Relaxed surfaces of NbZrS3 (P21/m)

Miller indices refer to the conventional cell with roughly a = 6.2 Å, b = 3.4 Å, c = 9.2 Å, beta = 103.0°. A slab's termination, or an adsorbate's site, needn't be the most stable one. Unless it was free, the lattice is the bulk crystal's, which may come from another functional.

A (10-1) slab (4 Nb, 12 S and 4 Zr atoms), relaxed in RPBE:
20
Lattice="3.5202 0 0 0 10.2604 0 0 0 24.1684" pbc="T T F"
S 2.64 3.656 7.601
S 0.88 7.119 7.691
S 2.64 0.125 8.011
Nb 0.88 1.854 8.31
Zr 0.88 4.977 9.073
Zr 2.64 8.058 9.308
Nb 2.64 0.927 10.386
S 0.88 2.686 10.573
S 2.64 5.918 10.648
S 0.88 9.269 10.952
S 2.64 0.991 13.217
S 0.88 4.343 13.521
S 2.64 7.574 13.595
Nb 0.88 9.334 13.782
Zr 0.88 2.202 14.86
Zr 2.64 5.283 15.095
Nb 2.64 8.407 15.859
S 0.88 10.136 16.157
S 2.64 3.142 16.478
S 0.88 6.604 16.567

A (10-1) slab with H added as an adsorbate (1 H, 8 Nb, 24 S and 8 Zr atoms), relaxed in RPBE with the first 20 atoms held:
41
Lattice="7.0404 0 0 0 10.2604 0 0 0 24.1684" pbc="T T F"
S 2.64 3.656 6.351
S 6.16 3.656 6.351
S 0.88 7.119 6.441
S 4.4 7.119 6.441
S 2.64 0.125 6.761
S 6.16 0.125 6.761
Nb 0.88 1.854 7.06
Nb 4.4 1.854 7.06
Zr 0.88 4.977 7.823
Zr 4.4 4.977 7.823
Zr 2.64 8.058 8.058
Zr 6.16 8.058 8.058
Nb 2.64 0.927 9.136
Nb 6.16 0.927 9.136
S 0.88 2.686 9.323
S 4.4 2.686 9.323
S 2.64 5.918 9.398
S 6.16 5.918 9.398
S 0.88 9.269 9.702
S 4.4 9.269 9.702
S 2.64 0.955 11.875
S 6.16 0.992 12.027
S 0.858 4.287 12.32
S 4.422 4.287 12.32
S 2.64 7.572 12.314
S 6.16 7.579 12.344
Nb 0.9 9.336 12.528
Nb 4.38 9.336 12.528
Zr 1.026 2.148 13.73
Zr 4.254 2.148 13.73
Zr 2.64 5.292 13.805
Zr 6.16 5.206 13.903
H 2.64 1.315 14.284
Nb 2.64 8.362 14.606
Nb 6.16 8.376 14.614
S 0.865 10.074 14.938
S 4.416 10.074 14.938
S 6.16 3.106 15.254
S 0.865 6.595 15.309
S 4.415 6.595 15.309
S 2.64 3.428 15.395

A (10-1) slab with H added as an adsorbate (1 H, 8 Nb, 24 S and 8 Zr atoms), relaxed in RPBE with the first 20 atoms held:
41
Lattice="7.0404 0 0 0 10.2604 0 0 0 24.1684" pbc="T T F"
S 2.64 3.656 6.351
S 6.16 3.656 6.351
S 0.88 7.119 6.441
S 4.4 7.119 6.441
S 2.64 0.125 6.761
S 6.16 0.125 6.761
Nb 0.88 1.854 7.06
Nb 4.4 1.854 7.06
Zr 0.88 4.977 7.823
Zr 4.4 4.977 7.823
Zr 2.64 8.058 8.058
Zr 6.16 8.058 8.058
Nb 2.64 0.927 9.136
Nb 6.16 0.927 9.136
S 0.88 2.686 9.323
S 4.4 2.686 9.323
S 2.64 5.918 9.398
S 6.16 5.918 9.398
S 0.88 9.269 9.702
S 4.4 9.269 9.702
S 2.64 0.985 11.96
S 6.16 0.961 11.97
S 0.884 4.327 12.299
S 4.396 4.327 12.299
S 2.64 7.55 12.364
S 6.16 7.604 12.378
Nb 0.929 9.331 12.536
Nb 4.351 9.331 12.536
Zr 0.88 2.16 13.62
Zr 4.4 2.16 13.62
Zr 6.16 5.35 13.846
Zr 2.64 5.276 13.886
Nb 2.64 8.387 14.631
Nb 6.16 8.442 14.737
S 0.904 10.135 14.923
S 4.377 10.135 14.923
S 2.64 3.113 15.228
S 6.16 3.146 15.19
S 0.897 6.576 15.331
S 4.384 6.576 15.331
H 6.16 8.571 16.544

A (10-1) slab with N added as an adsorbate (1 N, 8 Nb, 24 S and 8 Zr atoms), relaxed in RPBE with the first 20 atoms held:
41
Lattice="7.0404 0 0 0 10.2604 0 0 0 24.1684" pbc="T T F"
S 2.64 3.656 6.351
S 6.16 3.656 6.351
S 0.88 7.119 6.441
S 4.4 7.119 6.441
S 2.64 0.125 6.761
S 6.16 0.125 6.761
Nb 0.88 1.854 7.06
Nb 4.4 1.854 7.06
Zr 0.88 4.977 7.823
Zr 4.4 4.977 7.823
Zr 2.64 8.058 8.058
Zr 6.16 8.058 8.058
Nb 2.64 0.927 9.136
Nb 6.16 0.927 9.136
S 0.88 2.686 9.323
S 4.4 2.686 9.323
S 2.64 5.918 9.398
S 6.16 5.918 9.398
S 0.88 9.269 9.702
S 4.4 9.269 9.702
S 2.697 0.968 11.91
S 6.081 0.962 11.961
S 0.91 4.567 12.214
S 4.385 4.335 12.377
S 2.641 7.525 12.411
S 6.155 7.62 12.358
Nb 0.928 9.333 12.526
Nb 4.338 9.332 12.568
Zr 0.882 2.317 13.28
Zr 4.326 2.209 13.84
Zr 6.158 5.389 13.833
Zr 2.676 5.162 14.052
N 2.381 2.939 14.508
Nb 2.571 8.448 14.637
Nb 6.267 8.455 14.629
S 0.904 10.249 14.846
S 4.415 10.111 14.978
S 6.387 3.15 15.096
S 4.435 6.687 15.342
S 0.889 6.624 15.379
S 3.226 3.428 15.902

A (10-1) slab (8 Nb, 24 S and 8 Zr atoms), relaxed in RPBE with the first 20 atoms held:
40
Lattice="7.0404 0 0 0 10.2604 0 0 0 24.1684" pbc="T T F"
S 2.64 3.656 6.351
S 6.16 3.656 6.351
S 0.88 7.119 6.441
S 4.4 7.119 6.441
S 2.64 0.125 6.761
S 6.16 0.125 6.761
Nb 0.88 1.854 7.06
Nb 4.4 1.854 7.06
Zr 0.88 4.977 7.823
Zr 4.4 4.977 7.823
Zr 2.64 8.058 8.058
Zr 6.16 8.058 8.058
Nb 2.64 0.927 9.136
Nb 6.16 0.927 9.136
S 0.88 2.686 9.323
S 4.4 2.686 9.323
S 2.64 5.918 9.398
S 6.16 5.918 9.398
S 0.88 9.269 9.702
S 4.4 9.269 9.702
S 2.641 0.99 11.968
S 6.161 0.99 11.97
S 0.883 4.342 12.274
S 4.404 4.344 12.274
S 2.641 7.573 12.35
S 6.161 7.571 12.35
Nb 0.879 9.33 12.537
Nb 4.403 9.33 12.537
Zr 0.882 2.198 13.612
Zr 4.401 2.198 13.611
Zr 2.643 5.285 13.846
Zr 6.165 5.283 13.848
Nb 2.648 8.405 14.613
Nb 6.166 8.404 14.613
S 0.887 10.132 14.91
S 4.407 10.134 14.91
S 2.642 3.138 15.226
S 6.162 3.135 15.226
S 0.884 6.599 15.322
S 4.404 6.598 15.322
